Relaxed structures from a DFT study of these cases:
- Ag in place of one Rh atom in the top plane of the Rh(100) surface
- Ag in place of one Rh atom 1.8 Å below the Rh(100) surface
- Ag in place of one Rh atom 3.7 Å below the Rh(100) surface

They can include metastable forms, forms that only their symmetry keeps from distorting, and reference structures, such as a clean host or a free molecule. Many lattices were held, and may come from another functional. Learned potentials proposed many of the starting structures, and made any amorphous part.

A slab (48 Rh atoms), relaxed in rev-vdW-DF2 with the first 16 atoms held:
48
Lattice="7.6136 0 0 0 7.6136 0 0 0 23" pbc="T T F"
Rh 1.903 0 5.5
Rh 5.71 0 5.5
Rh 0 1.903 5.5
Rh 3.807 1.903 5.5
Rh 1.903 3.807 5.5
Rh 5.71 3.807 5.5
Rh 0 5.71 5.5
Rh 3.807 5.71 5.5
Rh 0 0 7.403
Rh 3.807 0 7.403
Rh 1.903 1.903 7.403
Rh 5.71 1.903 7.403
Rh 0 3.807 7.403
Rh 3.807 3.807 7.403
Rh 1.903 5.71 7.403
Rh 5.71 5.71 7.403
Rh 1.904 0 9.296
Rh 5.71 0 9.296
Rh 0 1.903 9.296
Rh 3.807 1.903 9.296
Rh 1.904 3.807 9.296
Rh 5.71 3.807 9.296
Rh 0 5.71 9.296
Rh 3.807 5.71 9.296
Rh 0 0 11.216
Rh 3.807 0 11.216
Rh 1.904 1.903 11.216
Rh 5.71 1.903 11.216
Rh 0 3.807 11.216
Rh 3.807 3.807 11.216
Rh 1.904 5.71 11.216
Rh 5.711 5.71 11.216
Rh 1.904 0 13.122
Rh 5.711 0 13.122
Rh 0 1.904 13.122
Rh 3.807 1.903 13.122
Rh 1.904 3.807 13.122
Rh 5.711 3.807 13.122
Rh 0 5.71 13.122
Rh 3.807 5.71 13.122
Rh 0.001 0 14.952
Rh 3.807 0 14.952
Rh 1.904 1.904 14.952
Rh 5.711 1.904 14.952
Rh 0.001 3.807 14.952
Rh 3.807 3.807 14.952
Rh 1.904 5.71 14.952
Rh 5.711 5.71 14.952

A slab (1 Ag and 47 Rh atoms), relaxed in rev-vdW-DF2 with the first 16 atoms held:
48
Lattice="7.6136 0 0 0 7.6136 0 0 0 23" pbc="T T F"
Rh 1.903 0 5.5
Rh 5.71 0 5.5
Rh 0 1.903 5.5
Rh 3.807 1.903 5.5
Rh 1.903 3.807 5.5
Rh 5.71 3.807 5.5
Rh 0 5.71 5.5
Rh 3.807 5.71 5.5
Rh 0 0 7.403
Rh 3.807 0 7.403
Rh 1.903 1.903 7.403
Rh 5.71 1.903 7.403
Rh 0 3.807 7.403
Rh 3.807 3.807 7.403
Rh 1.903 5.71 7.403
Rh 5.71 5.71 7.403
Rh 1.903 0.004 9.301
Rh 5.71 0.002 9.295
Rh 3.809 1.903 9.295
Rh 7.612 1.903 9.295
Rh 1.903 3.802 9.301
Rh 5.71 3.805 9.295
Rh 3.811 5.71 9.301
Rh 7.609 5.71 9.301
Rh 1.903 1.903 11.212
Rh 5.71 1.903 11.219
Rh 0.004 3.811 11.218
Rh 3.802 3.811 11.218
Rh 1.903 5.71 11.23
Rh 5.71 5.71 11.212
Rh 0.004 7.609 11.218
Rh 3.802 7.609 11.218
Rh 0.01 1.903 13.099
Rh 3.796 1.903 13.099
Rh 1.903 3.816 13.134
Rh 5.71 3.817 13.099
Rh 0.01 5.71 13.134
Rh 3.797 5.71 13.133
Rh 1.903 7.604 13.134
Rh 5.71 7.603 13.099
Rh 3.851 0.045 14.949
Rh 7.569 0.044 14.949
Rh 1.902 1.903 14.935
Rh 5.709 1.903 14.927
Rh 3.851 3.762 14.949
Rh 7.568 3.762 14.949
Rh 5.709 5.71 14.935
Ag 1.903 5.71 15.31

A slab (1 Ag and 47 Rh atoms), relaxed in rev-vdW-DF2 with the first 16 atoms held:
48
Lattice="7.6136 0 0 0 7.6136 0 0 0 23" pbc="T T F"
Rh 1.903 0 5.5
Rh 5.71 0 5.5
Rh 0 1.903 5.5
Rh 3.807 1.903 5.5
Rh 1.903 3.807 5.5
Rh 5.71 3.807 5.5
Rh 0 5.71 5.5
Rh 3.807 5.71 5.5
Rh 0 0 7.403
Rh 3.807 0 7.403
Rh 1.903 1.903 7.403
Rh 5.71 1.903 7.403
Rh 0 3.807 7.403
Rh 3.807 3.807 7.403
Rh 1.903 5.71 7.403
Rh 5.71 5.71 7.403
Rh 0 1.904 9.307
Rh 3.807 1.903 9.292
Rh 1.904 3.808 9.294
Rh 5.709 3.808 9.294
Rh 0 5.71 9.292
Rh 3.807 5.71 9.296
Rh 1.904 7.613 9.294
Rh 5.709 7.613 9.294
Rh 1.936 1.903 11.194
Rh 5.678 1.903 11.194
Rh 0 3.839 11.194
Rh 3.807 3.813 11.224
Rh 1.91 5.71 11.224
Rh 5.704 5.71 11.224
Rh 0 7.581 11.194
Rh 3.807 7.607 11.224
Ag 0 1.903 13.106
Rh 3.807 1.903 13.126
Rh 1.922 3.825 13.136
Rh 5.692 3.825 13.136
Rh 0 5.71 13.126
Rh 1.922 7.595 13.136
Rh 5.692 7.595 13.135
Rh 3.807 5.71 13.161
Rh 3.807 0.009 14.977
Rh 1.927 1.903 14.997
Rh 5.686 1.903 14.997
Rh 0 3.831 14.997
Rh 3.807 3.798 14.977
Rh 1.895 5.71 14.977
Rh 5.719 5.71 14.977
Rh 0 7.59 14.997

A slab (1 Ag and 47 Rh atoms), relaxed in rev-vdW-DF2 with the first 16 atoms held:
48
Lattice="7.6136 0 0 0 7.6136 0 0 0 23" pbc="T T F"
Rh 1.903 0 5.5
Rh 5.71 0 5.5
Rh 0 1.903 5.5
Rh 3.807 1.903 5.5
Rh 1.903 3.807 5.5
Rh 5.71 3.807 5.5
Rh 0 5.71 5.5
Rh 3.807 5.71 5.5
Rh 0 0 7.403
Rh 3.807 0 7.403
Rh 1.903 1.903 7.403
Rh 5.71 1.903 7.403
Rh 0 3.807 7.403
Rh 3.807 3.807 7.403
Rh 1.903 5.71 7.403
Rh 5.71 5.71 7.403
Rh 1.901 0 9.298
Rh 5.713 0 9.298
Rh 0 1.878 9.28
Rh 3.807 1.906 9.298
Rh 1.928 3.807 9.28
Rh 5.685 3.807 9.28
Rh 0 5.735 9.28
Rh 3.807 5.708 9.298
Rh 0 -0.001 11.232
Rh 3.807 0 11.241
Rh 1.937 1.87 11.231
Rh 5.677 1.87 11.231
Ag 0 3.807 11.224
Rh 3.807 3.806 11.232
Rh 1.937 5.743 11.231
Rh 5.677 5.743 11.231
Rh 1.903 0 13.156
Rh 5.71 0 13.156
Rh 0 1.886 13.177
Rh 3.807 1.903 13.156
Rh 1.921 3.807 13.177
Rh 5.693 3.807 13.177
Rh 0 5.727 13.177
Rh 3.807 5.71 13.156
Rh 0 0 14.987
Rh 3.807 0 14.987
Rh 1.905 1.902 14.994
Rh 5.708 1.902 14.994
Rh 0 3.807 14.983
Rh 3.806 3.806 14.987
Rh 1.905 5.712 14.994
Rh 5.709 5.712 14.993
